Relaxed structures from a DFT study of the coincidence interface of Rh(111) with Ta-terminated WC-type TaN(0001)

They can include metastable forms and reference structures, such as a clean host or a free molecule. Learned potentials proposed many of the starting structures, and made any amorphous part.

A slab (N39Rh96Ta52, net moment 8 μB), relaxed in r2SCAN with the first 42 atoms held:
187
Lattice="10.7495 0 0 -5.3747 9.3093 0 0 0 35.1124" pbc="T T F"
N 10.725 0.002 13.698
N 2.876 0.699 13.698
N 5.782 1.403 13.707
N 8.663 2.166 13.707
N 0.803 2.876 13.672
N 3.677 3.555 13.677
N 6.561 4.279 13.707
N -1.272 5.027 13.677
N 1.627 5.719 13.655
N 4.502 6.427 13.672
N -3.345 7.148 13.698
N -0.423 7.855 13.672
N 2.477 8.576 13.677
Ta 0.376 4.587 15.139
Ta 3.234 5.202 15.139
Ta 1.272 7.369 15.139
Ta -3.747 8.822 15.144
Ta 4.581 0.181 15.163
Ta 7.501 0.917 15.172
Ta -0.427 1.737 15.163
Ta 2.408 2.373 15.163
Ta 5.281 3.034 15.172
Ta 8.224 3.897 15.172
Ta 6.103 5.931 15.163
Ta -1.661 6.716 15.163
Ta 4.135 8.069 15.163
Rh 1.612 1.021 17.344
Rh 0.365 3.272 17.346
Rh 3.107 3.513 17.331
Rh -1.023 5.542 17.331
Rh 1.627 5.719 17.276
Rh 4.378 5.85 17.346
Rh 0.139 8.036 17.346
Rh -2.434 8.082 17.344
Rh 2.799 8.104 17.331
Rh 5.704 8.055 17.344
Rh 9.627 0.943 17.399
Rh 4.24 1.18 17.399
Rh 7.139 5.726 17.399
Rh 6.875 1.106 17.542
Rh 8.374 3.261 17.542
Rh 5.758 3.482 17.542
Ta 4.522 0.23 6.534
Ta 7.415 0.946 6.534
Ta -0.44 1.661 6.534
Ta 2.456 2.376 6.532
Ta 5.349 3.094 6.534
Ta 8.242 3.809 6.534
Ta 0.387 4.525 6.529
Ta 3.282 5.242 6.529
Ta 6.176 5.957 6.534
Ta -1.682 6.674 6.532
Ta 1.213 7.391 6.529
Ta 4.108 8.108 6.532
Ta -3.747 8.822 6.534
N 2.868 0.705 7.999
N 5.762 1.422 8
N 8.656 2.139 8
N 0.801 2.854 7.997
N 3.696 3.569 7.997
N 6.588 4.287 8
N -1.269 5.003 7.997
N 1.627 5.719 7.993
N 4.522 6.436 7.997
N -3.335 7.152 7.999
N -0.44 7.868 7.997
N 2.455 8.585 7.997
N 5.349 9.301 7.999
Ta 4.522 0.228 9.399
Ta 7.417 0.946 9.4
Ta -0.439 1.663 9.399
Ta 2.455 2.376 9.397
Ta 5.349 3.092 9.4
Ta 8.241 3.81 9.4
Ta 0.386 4.526 9.392
Ta 3.281 5.241 9.392
Ta 6.174 5.958 9.399
Ta -1.682 6.674 9.397
Ta 1.215 7.391 9.392
Ta 4.109 8.107 9.397
Ta -3.747 8.822 9.4
N 2.87 0.704 10.84
N 5.765 1.421 10.842
N 8.656 2.143 10.842
N 0.801 2.855 10.833
N 3.696 3.566 10.834
N 6.586 4.285 10.842
N -1.272 5.005 10.834
N 1.627 5.719 10.825
N 4.521 6.436 10.833
N -3.337 7.151 10.84
N -0.44 7.867 10.833
N 2.458 8.588 10.834
N 5.349 9.303 10.84
Ta 4.528 0.224 12.279
Ta 7.423 0.948 12.285
Ta -0.438 1.67 12.279
Ta 2.456 2.373 12.275
Ta 5.347 3.086 12.285
Ta 8.236 3.815 12.285
Ta 0.384 4.53 12.265
Ta 3.279 5.237 12.265
Ta 6.167 5.955 12.279
Ta -1.685 6.675 12.275
Ta 1.219 7.391 12.265
Ta 4.111 8.11 12.275
Ta -3.747 8.822 12.28
Rh 0.275 0.276 19.62
Rh 2.965 0.303 19.62
Rh 1.668 2.637 19.629
Rh 0.315 4.92 19.63
Rh 2.976 4.982 19.63
Rh -1.063 7.225 19.629
Rh -3.732 7.27 19.62
Rh 1.591 7.256 19.63
Rh 4.277 7.296 19.629
Rh 5.602 0.265 19.668
Rh 8.289 0.277 19.662
Rh -1.011 2.579 19.668
Rh 7.002 2.616 19.731
Rh 4.333 2.672 19.662
Rh -2.365 4.9 19.662
Rh 5.666 5.005 19.668
Rh 0.302 1.827 21.831
Rh 2.978 1.844 21.832
Rh -1.042 4.147 21.84
Rh 1.643 4.165 21.828
Rh 4.323 4.193 21.84
Rh -2.404 6.487 21.832
Rh 0.274 6.483 21.828
Rh 2.965 6.51 21.828
Rh 5.661 6.517 21.831
Rh -3.747 8.822 21.82
Rh -1.081 8.814 21.831
Rh 1.601 8.817 21.84
Rh 4.308 8.826 21.832
Rh 5.647 1.843 21.858
Rh 8.349 1.829 21.858
Rh 7.01 4.176 21.858
Rh 1.632 1.063 24.039
Rh 4.309 1.058 24.038
Rh 7 1.06 24.041
Rh 9.698 1.063 24.038
Rh 0.291 3.391 24.035
Rh 2.973 3.394 24.033
Rh 5.656 3.396 24.041
Rh 8.351 3.392 24.041
Rh -1.059 5.717 24.033
Rh 1.627 5.719 24.026
Rh 4.312 5.726 24.035
Rh 6.999 5.728 24.038
Rh -2.407 8.044 24.039
Rh 0.279 8.04 24.035
Rh 2.969 8.047 24.033
Rh 5.658 8.051 24.039
Rh 0.286 0.29 26.223
Rh 2.971 0.287 26.223
Rh 5.657 0.287 26.217
Rh 8.347 0.289 26.216
Rh -1.058 2.616 26.217
Rh 1.631 2.615 26.219
Rh 4.314 2.615 26.216
Rh 7.002 2.616 26.217
Rh -2.404 4.945 26.216
Rh 0.285 4.942 26.216
Rh 2.972 4.945 26.216
Rh 5.658 4.945 26.217
Rh -3.749 7.272 26.223
Rh -1.063 7.268 26.219
Rh 1.626 7.271 26.216
Rh 4.314 7.274 26.219
Rh 0.286 1.842 28.375
Rh 2.973 1.839 28.376
Rh 5.659 1.839 28.372
Rh 8.347 1.841 28.372
Rh -1.059 4.167 28.372
Rh 1.629 4.168 28.371
Rh 4.315 4.169 28.372
Rh 7.001 4.168 28.372
Rh -2.405 6.494 28.376
Rh 0.283 6.494 28.371
Rh 2.97 6.497 28.371
Rh 5.656 6.496 28.375
Rh -3.747 8.822 28.38
Rh -1.059 8.82 28.375
Rh 1.626 8.822 28.372
Rh 4.315 8.824 28.376

A slab (N39Rh96Ta52), relaxed in r2SCAN with the first 42 atoms held:
187
Lattice="10.7495 0 0 -5.3747 9.3093 0 0 0 35.1334" pbc="T T F"
N 0.799 2.875 16.046
N 1.623 5.718 16.029
N 4.498 6.426 16.046
N -0.427 7.853 16.046
N 10.721 0 16.072
N 2.872 0.698 16.072
N 5.778 1.402 16.081
N 8.659 2.165 16.081
N 3.673 3.554 16.051
N 6.557 4.278 16.081
N -1.276 5.026 16.051
N -3.349 7.147 16.072
N 2.473 8.575 16.051
Ta 4.577 0.179 17.537
Ta 7.497 0.916 17.546
Ta -0.431 1.736 17.537
Ta 2.404 2.372 17.537
Ta 5.277 3.033 17.546
Ta 8.22 3.896 17.546
Ta 0.372 4.586 17.514
Ta 3.23 5.201 17.514
Ta 6.099 5.93 17.537
Ta -1.665 6.715 17.537
Ta 1.268 7.368 17.514
Ta 4.131 8.068 17.537
Ta -3.751 8.821 17.518
Rh 1.608 1.019 19.718
Rh 0.361 3.271 19.72
Rh 3.103 3.512 19.706
Rh -1.027 5.54 19.706
Rh 1.623 5.718 19.65
Rh 4.374 5.848 19.72
Rh 0.135 8.035 19.72
Rh -2.438 8.081 19.718
Rh 2.795 8.103 19.706
Rh 5.7 8.054 19.718
Rh 9.623 0.941 19.773
Rh 4.236 1.178 19.773
Rh 7.135 5.725 19.773
Rh 6.871 1.105 19.916
Rh 8.37 3.26 19.916
Rh 5.754 3.48 19.916
Rh 6.966 0.483 6.534
Rh 4.326 0.75 6.478
Rh 5.881 2.896 6.493
Rh 9.734 0.476 6.744
Rh 8.502 2.735 6.749
Rh 3.187 3.118 6.723
Rh 4.546 5.31 6.734
Rh 0.124 7.623 6.741
Rh -2.449 7.692 6.735
Rh 1.707 0.715 6.752
Rh 7.154 5.196 6.756
Rh 2.979 7.556 6.756
Rh 5.729 7.601 6.817
Rh 0.479 2.971 6.855
Rh -1.027 5.167 6.86
Rh 1.639 5.369 6.851
Ta 4.568 0.196 8.821
Ta 7.417 1.008 8.842
Ta 5.291 3.073 8.827
Ta -0.497 1.695 8.896
Ta 2.382 2.324 8.895
Ta 8.232 3.893 8.903
Ta 0.381 4.519 8.947
Ta 3.264 5.176 8.889
Ta 6.133 5.952 8.897
Ta -1.622 6.696 8.895
Ta 1.286 7.354 8.892
Ta 4.117 8.139 8.898
Ta -3.728 8.786 8.897
N 5.758 1.423 10.316
N 10.723 0.006 10.363
N 2.874 0.69 10.351
N 8.654 2.168 10.371
N 0.792 2.85 10.393
N 3.664 3.554 10.361
N 6.57 4.284 10.358
N -1.27 5.006 10.395
N 1.624 5.715 10.388
N 4.501 6.426 10.359
N -3.324 7.137 10.365
N -0.419 7.852 10.363
N 2.455 8.6 10.354
Ta 4.524 0.223 11.755
Ta 7.413 0.952 11.761
Ta -0.445 1.664 11.782
Ta 2.449 2.366 11.776
Ta 5.338 3.088 11.757
Ta 8.231 3.814 11.783
Ta 0.382 4.525 11.793
Ta 3.274 5.236 11.774
Ta 6.165 5.954 11.774
Ta -1.682 6.673 11.779
Ta 1.218 7.393 11.772
Ta 4.105 8.111 11.771
Ta -3.747 8.817 11.774
N 2.87 0.698 13.212
N 5.76 1.42 13.205
N 8.648 2.142 13.218
N 0.797 2.85 13.219
N 3.693 3.56 13.208
N 6.575 4.282 13.215
N -1.279 5.005 13.221
N 1.626 5.72 13.211
N 4.516 6.435 13.209
N -3.342 7.148 13.216
N -0.441 7.87 13.208
N 2.456 8.592 13.207
N 5.347 9.301 13.216
Ta 4.525 0.223 14.646
Ta 2.453 2.37 14.649
Ta 0.38 4.529 14.645
Ta 3.275 5.236 14.639
Ta 1.216 7.391 14.639
Ta 4.107 8.109 14.648
Ta 7.418 0.948 14.653
Ta -0.443 1.668 14.655
Ta 5.342 3.083 14.652
Ta 8.23 3.813 14.66
Ta 6.162 5.954 14.652
Ta -1.689 6.675 14.651
Ta -3.751 8.82 14.652
Rh 0.272 0.276 21.995
Rh 2.961 0.3 21.995
Rh 5.598 0.265 22.043
Rh 8.283 0.277 22.039
Rh -1.016 2.578 22.043
Rh 1.664 2.634 22.003
Rh 4.33 2.671 22.039
Rh -2.369 4.897 22.039
Rh 0.311 4.918 22.003
Rh 2.973 4.982 22.003
Rh 5.663 5.003 22.043
Rh -1.068 7.225 22.003
Rh -3.738 7.269 21.995
Rh 1.586 7.255 22.003
Rh 4.274 7.296 22.003
Rh 6.998 2.615 22.108
Rh 0.297 1.826 24.21
Rh 2.973 1.843 24.212
Rh 5.644 1.841 24.239
Rh 8.345 1.829 24.239
Rh -1.047 4.148 24.221
Rh 1.637 4.164 24.207
Rh 4.318 4.19 24.221
Rh 7.005 4.175 24.239
Rh -2.408 6.486 24.212
Rh 0.27 6.483 24.207
Rh 2.962 6.508 24.207
Rh 5.657 6.516 24.21
Rh -3.752 8.821 24.2
Rh -1.084 8.813 24.21
Rh 1.599 8.816 24.221
Rh 4.304 8.825 24.212
Rh 1.628 1.061 26.395
Rh 4.305 1.055 26.394
Rh 6.995 1.059 26.394
Rh 9.695 1.063 26.394
Rh 0.291 3.388 26.387
Rh 2.971 3.393 26.386
Rh 5.651 3.396 26.395
Rh 8.347 3.391 26.395
Rh -1.064 5.714 26.386
Rh 1.623 5.718 26.376
Rh 4.307 5.729 26.387
Rh 6.993 5.727 26.394
Rh -2.413 8.043 26.395
Rh 0.271 8.037 26.387
Rh 2.963 8.048 26.386
Rh 5.654 8.051 26.395
Rh 5.656 0.285 28.543
Rh 8.343 0.285 28.543
Rh -1.063 2.618 28.543
Rh 1.625 2.616 28.545
Rh 4.308 2.615 28.543
Rh 6.998 2.615 28.542
Rh -2.406 4.945 28.543
Rh 0.281 4.942 28.54
Rh 2.966 4.944 28.54
Rh 5.651 4.943 28.543
Rh -1.064 7.267 28.545
Rh 1.622 7.268 28.54
Rh 4.308 7.271 28.545
Rh 0.281 0.289 28.552
Rh 2.967 0.285 28.552
Rh -3.754 7.271 28.552
